Relaxed surfaces of NSc6Zr2 (P-3m1)

Miller indices refer to the conventional cell with roughly a = 6.5 Å, c = 5.3 Å. A slab's termination, or an adsorbate's site, needn't be the most stable one. Unless it was free, the lattice is the bulk crystal's, which may come from another functional.

A (0001) slab (2 N, 12 Sc and 4 Zr atoms, net moment 4.7 μB), relaxed in r2SCAN:
18
Lattice="6.5106 0 0 -3.2553 5.6383 0 0 0 23.2703" pbc="T T F"
Sc 1.545 0.892 7.756
Sc 4.966 0.892 7.756
Zr 0 3.759 7.801
Sc 3.255 3.855 7.756
N 0 0 9.008
Sc 0 1.829 10.251
Sc -1.671 4.724 10.251
Sc 1.671 4.724 10.251
Zr 3.255 1.879 10.365
Zr 0 3.759 12.905
Sc 1.584 0.915 13.019
Sc 4.926 0.915 13.019
Sc 3.255 3.809 13.019
N 0 0 14.263
Sc 0 1.784 15.514
Zr 3.255 1.879 15.469
Sc -1.711 4.747 15.514
Sc 1.711 4.747 15.514

A (10-10) slab (2 N, 12 Sc and 4 Zr atoms, net moment 6.5 μB), relaxed in r2SCAN:
18
Lattice="5.3162 0 0 0 6.5106 0 0 0 24.3972" pbc="T T F"
Zr 1.365 0 7.588
Sc 1.205 3.255 7.612
Sc 4 1.639 8.525
Sc 4 4.872 8.525
N 5.297 3.255 9.328
Sc 1.276 1.67 10.26
Sc 1.276 4.84 10.26
Sc 4.067 3.255 11.185
Zr 3.839 0 11.263
Zr 1.477 3.255 13.135
Sc 1.249 0 13.213
Sc 4.04 1.585 14.137
Sc 4.04 4.926 14.137
N 0.02 0 15.069
Sc 1.316 1.617 15.872
Sc 1.316 4.894 15.872
Sc 4.111 0 16.785
Zr 3.951 3.255 16.809

A (02-21) slab (5 N, 30 Sc and 10 Zr atoms, net moment 22.9 μB), relaxed in r2SCAN:
45
Lattice="6.5106 0 0 -3.2553 12.0349 0 0 0 25.5356" pbc="T T F"
Sc 3.255 2.917 7.652
N 3.255 7.412 7.744
Sc -1.715 8.905 7.657
Sc 1.715 8.905 7.657
Zr 0 3.106 7.753
Sc 1.71 5.88 8.039
Sc 4.8 5.88 8.039
Zr 0 11.702 8.036
Sc 3.255 11.851 8.124
Sc 3.255 7.588 10.015
Sc 1.576 1.561 10.065
Sc 4.934 1.561 10.065
Zr 0 7.772 10.092
Zr 3.255 4.264 10.346
N 3.255 12.026 10.278
Sc -1.678 10.468 10.452
Sc 1.678 10.468 10.452
Sc 0 4.477 10.553
Sc 0 0.244 12.477
Zr 3.255 0.414 12.594
Sc -1.574 6.233 12.56
Sc 1.574 6.233 12.56
N 0 4.697 12.768
Zr 3.255 8.979 12.942
Sc 1.574 3.161 12.975
Sc 4.937 3.161 12.975
Sc 0 9.149 13.059
Sc 0 4.916 14.983
Sc -1.578 10.96 15.084
Sc 1.578 10.96 15.084
Zr 3.255 5.13 15.19
N 0 9.403 15.257
Zr 0 1.621 15.443
Sc 3.255 1.806 15.521
Sc -1.576 7.832 15.471
Sc 1.576 7.832 15.471
Sc 0 9.577 17.412
Sc 1.71 3.513 17.496
Sc 4.8 3.513 17.496
Zr 3.255 9.726 17.5
N 3.255 1.982 17.792
Zr 0 6.288 17.782
Sc 1.715 0.488 17.879
Sc 4.795 0.488 17.879
Sc 3.255 6.476 17.884

A (20-21) slab (10 N, 60 Sc and 20 Zr atoms, net moment 54.1 μB), relaxed in r2SCAN:
90
Lattice="12.4674 0 0 -3.3999 12.5695 0 0 0 27.4532" pbc="T T F"
Sc 3.591 2.622 8.641
Zr 9.634 2.639 8.598
Zr 7.951 8.862 8.589
Sc 1.034 12.109 8.642
Sc 2.642 5.837 8.663
Sc 8.805 5.754 8.667
Sc 1.829 8.871 8.662
Sc 7.259 12.081 8.717
Sc 0.326 1.943 8.864
Sc -2.135 11.059 8.859
Sc 6.514 1.769 9.003
Sc -0.574 4.924 9.032
Sc -1.413 8.028 9.025
Sc 4.804 8.036 8.977
Zr 5.804 4.943 9.084
Zr 4.138 11.235 9.078
N 0.156 0.042 9.446
N 4.552 1.223 9.948
N 2.871 7.531 9.95
Sc 2.556 0.685 10.84
Zr 1.627 3.833 10.89
Zr -0.064 10.077 10.887
Sc 0.941 7.004 11.007
Sc 8.803 0.738 11.123
Sc 7.953 3.799 11.11
Sc 7.091 7.017 11.104
Sc 6.284 10.086 11.118
Sc 4.778 2.921 11.369
Zr 10.263 6.149 11.406
Sc 3.933 6.175 11.364
Sc 3.128 9.228 11.364
Zr 8.578 12.438 11.434
Sc 2.219 12.456 11.369
Sc 10.966 2.968 11.473
Sc 9.273 9.252 11.471
N 9.052 2.468 12.528
N 7.37 8.719 12.521
Sc 0.877 1.984 13.531
Sc 7.168 1.955 13.533
Sc 0.046 5.023 13.55
Zr 6.068 5.012 13.465
Sc 5.489 8.214 13.535
Sc -0.824 8.255 13.548
Sc -1.638 11.298 13.528
Zr 4.418 11.314 13.502
Sc 10.14 1.119 13.925
Sc 3.012 4.203 13.918
Sc 9.325 4.161 13.905
Sc 8.456 7.393 13.903
Sc 7.624 10.433 13.922
Sc 1.333 10.462 13.921
Zr 4.083 1.102 13.951
Zr 2.433 7.404 13.988
N 1.131 3.697 14.932
N -0.551 9.949 14.925
Sc -0.772 3.165 15.982
Zr 10.706 6.267 16.047
Sc -2.465 9.448 15.98
Zr 8.99 12.548 16.019
Sc 5.373 3.188 16.089
Sc 4.568 6.241 16.089
Sc 3.723 9.495 16.084
Sc 2.883 12.53 16.084
Sc 2.217 2.331 16.335
Sc 1.411 5.399 16.349
Sc 0.549 8.617 16.343
Sc -0.301 11.678 16.33
Sc 7.56 5.413 16.446
Zr 8.566 2.339 16.566
Zr 6.874 8.583 16.563
Sc 5.945 11.731 16.613
N 5.63 4.886 17.503
N 3.95 11.194 17.505
N 8.346 12.375 18.007
Zr 4.363 1.182 18.375
Sc 9.914 4.389 18.428
Zr 2.698 7.473 18.369
Sc 9.075 7.492 18.421
Sc 3.698 4.38 18.476
Sc 1.987 10.648 18.451
Sc 10.637 1.357 18.594
Sc 8.175 10.474 18.589
Sc 1.242 0.336 18.736
Sc 7.467 0.308 18.811
Sc 6.672 3.546 18.791
Sc 5.859 6.58 18.79
Sc -0.303 6.663 18.786
Sc 4.91 9.795 18.812
Zr 0.55 3.554 18.865
Zr -1.133 9.777 18.855
